Relaxed surfaces of Zr2N (P-31m)

Miller indices refer to the conventional cell with roughly a = 5.7 Å, c = 5.2 Å. A slab's termination, or an adsorbate's site, needn't be the most stable one. Unless it was free, the lattice is the bulk crystal's, which may come from another functional.

A (11-21) slab (30 N and 60 Zr atoms), relaxed in r2SCAN:
90
Lattice="7.6834 0 0 -2.8765 15.0952 0 0 0 27.422" pbc="T T F"
Zr -1.147 13.628 8.538
N -2.693 14.963 8.548
Zr 0.276 6.171 8.557
N -1.113 11.475 8.633
N 0.934 14.056 8.603
Zr 3.674 1.191 8.727
Zr 5.755 3.779 8.703
N 0.295 4.074 8.664
N 2.373 6.486 8.689
Zr 2.241 8.728 8.708
Zr 4.35 11.207 8.732
Zr 0.511 1.863 8.987
Zr 2.592 4.235 9.047
Zr 4.558 6.681 9.03
Zr -0.88 9.336 9.034
Zr 1.166 11.725 9.047
Zr 3.108 14.225 8.988
N 4.162 2.918 9.963
N 2.744 10.44 9.994
Zr 5.739 1.619 10.998
Zr 4.335 9.12 11
Zr 0.783 14.154 11.03
Zr 0.159 4.144 11.053
Zr 2.217 6.616 11.073
Zr -1.262 11.665 11.052
N 0.343 1.825 11.164
N 4.511 6.855 11.218
N -1.078 9.363 11.219
N 3.095 14.416 11.163
Zr -2.343 14.663 11.311
Zr 2.583 2.113 11.447
Zr -0.919 7.106 11.392
Zr 3.234 12.159 11.446
Zr 4.66 4.613 11.465
Zr 1.155 9.634 11.466
N 0.633 5.824 12.494
N -0.8 13.389 12.457
Zr 0.16 1.955 13.461
Zr 2.226 4.516 13.504
Zr 4.339 7.023 13.499
Zr -1.284 9.516 13.498
Zr 0.791 12.06 13.479
Zr 2.92 14.577 13.459
N 2.401 2.248 13.698
N 4.487 4.767 13.724
N 0.962 9.792 13.725
N 3.05 12.319 13.697
Zr 4.663 2.499 13.918
Zr 3.221 10.051 13.943
Zr -2.387 12.594 13.924
Zr -0.327 15.087 13.923
Zr -0.954 5.06 13.961
Zr 1.092 7.534 13.963
N 6.255 1.191 14.928
N 4.812 8.722 14.965
Zr 2.228 2.402 15.957
Zr 4.306 4.903 15.975
Zr 0.778 9.951 15.976
Zr 2.857 12.476 15.956
Zr -2.753 15.004 16.03
Zr -1.329 7.447 16.111
N 2.377 0.16 16.204
N 5.091 12.747 16.203
Zr 4.671 0.399 16.349
N 6.545 5.19 16.257
N 0.917 7.695 16.259
Zr 6.729 2.871 16.369
Zr 1.149 5.397 16.424
Zr 3.229 7.956 16.392
Zr 5.274 10.446 16.37
Zr -0.323 12.99 16.422
N 1.268 11.671 17.428
N 2.726 4.097 17.459
Zr 2.331 0.335 18.392
Zr 4.296 2.781 18.375
Zr 6.378 5.152 18.434
Zr 0.904 7.885 18.434
Zr 2.846 10.385 18.375
Zr 4.892 12.774 18.388
N 4.515 0.529 18.733
Zr 1.134 3.237 18.719
Zr 3.215 5.825 18.695
Zr -0.338 10.903 18.69
Zr 1.771 13.382 18.714
N 6.594 2.941 18.758
N 3.078 8.054 18.819
N 5.125 10.635 18.789
Zr 6.613 0.845 18.865
N -0.978 7.148 18.874
Zr 5.159 8.482 18.884

A (11-21) slab (15 N and 30 Zr atoms), relaxed in r2SCAN with the first 18 atoms held:
45
Lattice="7.6834 0 0 1.4383 7.5476 0 0 0 26.4077" pbc="T T F"
Zr 3.671 0.928 11.011
Zr 1.599 3.432 11.011
Zr 7.19 5.95 10.999
N 5.923 0.663 11.227
N 1.76 5.695 11.227
Zr 6.085 2.926 11.442
Zr 4.013 5.429 11.442
Zr 0.493 0.408 11.455
N 2.082 1.722 12.469
Zr 5.762 0.519 13.495
Zr 3.671 3.037 13.483
Zr 1.589 5.563 13.495
N 5.923 2.782 13.711
N 3.842 5.298 13.711
Zr 2.565 0.013 13.927
Zr 0.493 2.517 13.927
Zr 6.095 5.043 13.939
N 7.683 6.358 14.953
N 0.144 0.119 8.374
Zr 1.712 1.416 8.535
N 3.812 1.023 8.596
N 1.718 3.553 8.596
Zr 7.196 3.843 8.708
Zr 5.122 6.35 8.708
Zr 5.997 0.84 8.999
Zr 4.029 3.334 9.008
Zr 1.948 5.733 8.999
N 5.598 4.632 9.976
Zr 0.118 0.098 16.045
Zr 5.735 2.63 15.968
Zr 3.657 5.141 15.968
N 7.971 2.36 16.215
N 3.81 7.388 16.215
Zr 8.159 4.657 16.37
Zr 6.102 7.143 16.37
Zr 2.554 2.114 16.454
N 4.146 3.43 17.452
Zr 7.784 2.357 18.402
Zr 5.73 4.742 18.361
Zr 3.772 7.205 18.402
Zr 4.67 1.711 18.712
Zr 2.555 4.268 18.712
N 7.996 4.54 18.744
N 5.956 7.004 18.744
Zr 8.049 6.66 18.875

A (10-11) slab (9 N and 18 Zr atoms), relaxed in r2SCAN:
27
Lattice="5.6559 0 0 2.828 7.1441 0 0 0 25.0772" pbc="T T F"
Zr 7.458 6.985 7.706
Zr 3.934 2.82 8.196
N 2.855 0.815 8.31
Zr 4.826 5.861 8.784
N 5.692 3.75 8.966
Zr 0.979 1.689 9.198
N 2.858 6.809 9.525
Zr 1.903 4.701 9.814
Zr 3.771 0.594 10.505
Zr 4.701 3.594 11.101
Zr 3.761 6.618 11.589
N 2.83 4.55 11.936
Zr 1.874 2.501 12.295
N 2.828 0.427 12.539
Zr 6.61 5.497 12.782
N 5.654 3.449 13.141
Zr 4.723 1.381 13.488
Zr 3.783 4.405 13.976
Zr 1.885 0.261 14.572
Zr 6.581 3.298 15.263
N 5.626 1.189 15.552
Zr 7.505 6.31 15.879
N 2.792 4.249 16.111
Zr 3.658 2.138 16.293
N 2.801 0.04 16.767
Zr 4.55 5.179 16.882
Zr 1.026 1.014 17.372

A (10-10) slab (9 N and 18 Zr atoms), relaxed in r2SCAN with the first 9 atoms held:
27
Lattice="5.2005 0 0 0 5.6559 0 0 0 28.0697" pbc="T T F"
Zr 1.327 0.952 12.398
N 0 2.828 12.398
Zr 3.873 4.704 12.398
N 2.6 0 14.031
Zr 3.873 1.89 14.023
Zr 1.327 3.766 14.023
Zr 1.327 0.938 15.672
N 2.6 2.828 15.664
Zr 3.873 4.718 15.672
Zr 4.024 1.706 7.616
Zr 1.177 3.949 7.616
N 0 0 7.716
N 2.6 2.828 8.98
Zr 1.373 0.975 9.173
Zr 3.828 4.681 9.173
N 2.6 0 10.782
Zr 3.876 1.902 10.79
Zr 1.325 3.754 10.79
N 0 0 17.274
Zr 3.838 1.869 17.286
Zr 1.363 3.787 17.286
Zr 1.187 1.021 18.915
Zr 4.014 4.635 18.915
N 2.6 2.828 19.011
N 2.6 0 20.278
Zr 3.707 1.713 20.532
Zr 1.494 3.943 20.532

A (11-22) slab (18 N and 36 Zr atoms), relaxed in r2SCAN:
54
Lattice="7.6834 0 0 0 9.7963 0 0 0 25.1751" pbc="T T F"
Zr 0.008 4.898 7.641
Zr 0.206 1.764 7.673
N 1.785 3.29 7.705
N 1.785 6.507 7.705
Zr 0.206 8.033 7.673
Zr 3.18 4.898 8.011
N 5.445 4.898 8.108
Zr 3.229 1.626 8.205
Zr 3.229 8.17 8.205
Zr 5.766 0 9.385
Zr 5.744 3.229 9.413
Zr 5.744 6.567 9.413
N 3.509 0 9.634
N 7.341 1.637 9.717
N 7.341 8.159 9.717
Zr 1.239 0 9.945
Zr 1.246 3.312 10.066
Zr 1.246 6.484 10.066
Zr 3.718 1.606 11.3
Zr 3.718 8.191 11.3
Zr 3.724 4.898 11.364
N 5.26 3.265 11.64
N 5.26 6.531 11.64
N 1.435 4.898 11.66
Zr 6.831 1.65 11.896
Zr 6.839 4.898 11.939
Zr 6.831 8.146 11.896
Zr 1.639 0 13.236
Zr 1.647 3.248 13.279
Zr 1.647 6.548 13.279
N 7.043 0 13.515
N 3.218 1.633 13.535
N 3.218 8.164 13.535
Zr 4.754 0 13.811
Zr 4.76 3.292 13.875
Zr 4.76 6.504 13.875
Zr 7.232 1.586 15.109
Zr 7.232 8.21 15.109
Zr 7.239 4.898 15.23
N 1.137 3.261 15.459
N 4.969 4.898 15.541
N 1.137 6.535 15.459
Zr 2.734 1.669 15.762
Zr 2.712 4.898 15.79
Zr 2.734 8.127 15.762
Zr 5.249 3.272 16.97
Zr 5.249 6.524 16.97
N 3.034 0 17.067
Zr 5.298 0 17.164
Zr 0.787 0 17.534
N 6.693 1.608 17.47
Zr 0.589 3.134 17.502
Zr 0.589 6.662 17.502
N 6.693 8.188 17.47

A (21-31) slab (36 N and 72 Zr atoms), relaxed in r2SCAN:
108
Lattice="11.0912 0 0 -3.7757 14.8958 0 0 0 25.4647" pbc="T T F"
N 3.95 0.701 7.783
Zr 3.401 2.745 7.829
N 1.949 8.117 7.813
Zr 1.457 10.164 7.824
Zr 1.008 13.674 7.925
Zr 2.862 6.215 7.951
Zr 0.44 4.274 8.35
Zr -1.421 11.631 8.37
N 7.33 14.772 8.468
Zr 2.072 0.025 8.589
Zr 0.137 7.434 8.646
N 7.568 10.961 8.827
Zr 6.635 12.897 8.839
N 9.422 3.641 8.863
Zr 8.534 5.54 8.858
N 2.556 4.285 9.132
N 0.667 11.711 9.133
Zr 10.172 1.569 9.156
Zr 8.317 8.946 9.193
N 6.616 5.007 9.529
Zr 5.715 7.022 9.532
N 4.675 12.426 9.483
Zr 3.828 14.48 9.573
Zr 7.377 2.845 9.749
Zr 5.499 10.247 9.762
Zr 4.713 1.023 9.992
Zr 2.805 8.453 9.996
Zr 4.573 4.314 10.242
Zr 2.681 11.756 10.227
Zr 1.843 2.499 10.525
Zr -0.059 9.903 10.544
N 2.611 0.323 10.685
N 0.74 7.768 10.736
Zr 1.666 5.69 10.823
Zr -0.241 13.138 10.795
N 6.747 1.07 10.969
N 4.855 8.505 10.967
Zr 8.15 11.334 11.148
N -0.232 1.743 11.231
Zr 10.04 3.908 11.159
N -2.113 9.183 11.278
Zr -1.308 7.064 11.427
Zr -3.224 14.514 11.367
Zr 5.26 12.704 11.735
Zr 7.158 5.261 11.766
Zr 8.822 1.101 12.04
Zr 6.944 8.514 12.014
Zr 4.281 6.705 12.316
Zr 2.381 14.158 12.326
N 3.196 12.03 12.432
N 5.099 4.585 12.456
Zr 5.951 2.501 12.608
Zr 4.035 9.943 12.571
N 7.315 12.766 12.713
N 9.204 5.283 12.752
Zr 3.252 0.651 12.857
Zr 1.393 8.105 12.893
N 2.231 6.018 13.033
N 0.328 13.464 13.008
Zr 3.046 3.89 13.139
Zr 1.147 11.344 13.149
Zr 0.381 2.052 13.424
Zr -1.516 9.534 13.451
Zr 0.168 5.345 13.73
Zr -1.73 12.788 13.699
Zr 6.735 10.984 14.038
Zr 8.652 3.535 14.098
N 9.435 1.409 14.234
N 7.541 8.865 14.187
Zr 8.369 6.714 14.316
Zr 6.479 14.141 14.305
N 2.456 2.083 14.496
N 0.573 9.543 14.498
Zr 3.762 12.359 14.641
Zr 5.668 4.911 14.67
N 4.688 10.281 14.728
N 6.592 2.83 14.78
Zr 7.361 0.654 14.94
Zr 5.486 8.146 14.921
Zr 2.746 6.293 15.238
Zr 0.854 13.734 15.223
Zr 4.491 2.129 15.472
Zr 2.623 9.596 15.469
Zr 1.826 0.308 15.716
Zr -0.072 7.801 15.703
Zr 1.6 3.569 15.892
Zr -0.287 11.027 15.933
N -1.189 13.041 15.935
N 0.753 5.622 15.981
Zr 10.122 1.583 16.309
N 4.761 6.338 16.332
Zr 8.201 9.102 16.272
N 2.872 13.763 16.332
Zr -1.208 5.152 16.625
N 8.95 7.088 16.637
Zr -3.106 12.508 16.607
N 7.097 14.407 16.601
Zr 5.29 10.614 16.819
Zr 7.131 3.128 16.875
N 9.189 3.277 16.996
Zr 6.848 6.418 17.094
Zr 4.987 13.775 17.114
Zr 4.42 4.374 17.54
Zr 2.565 11.833 17.514
Zr 5.803 0.407 17.636
Zr 3.97 7.884 17.641
N 5.254 2.452 17.682
N 3.478 9.932 17.652
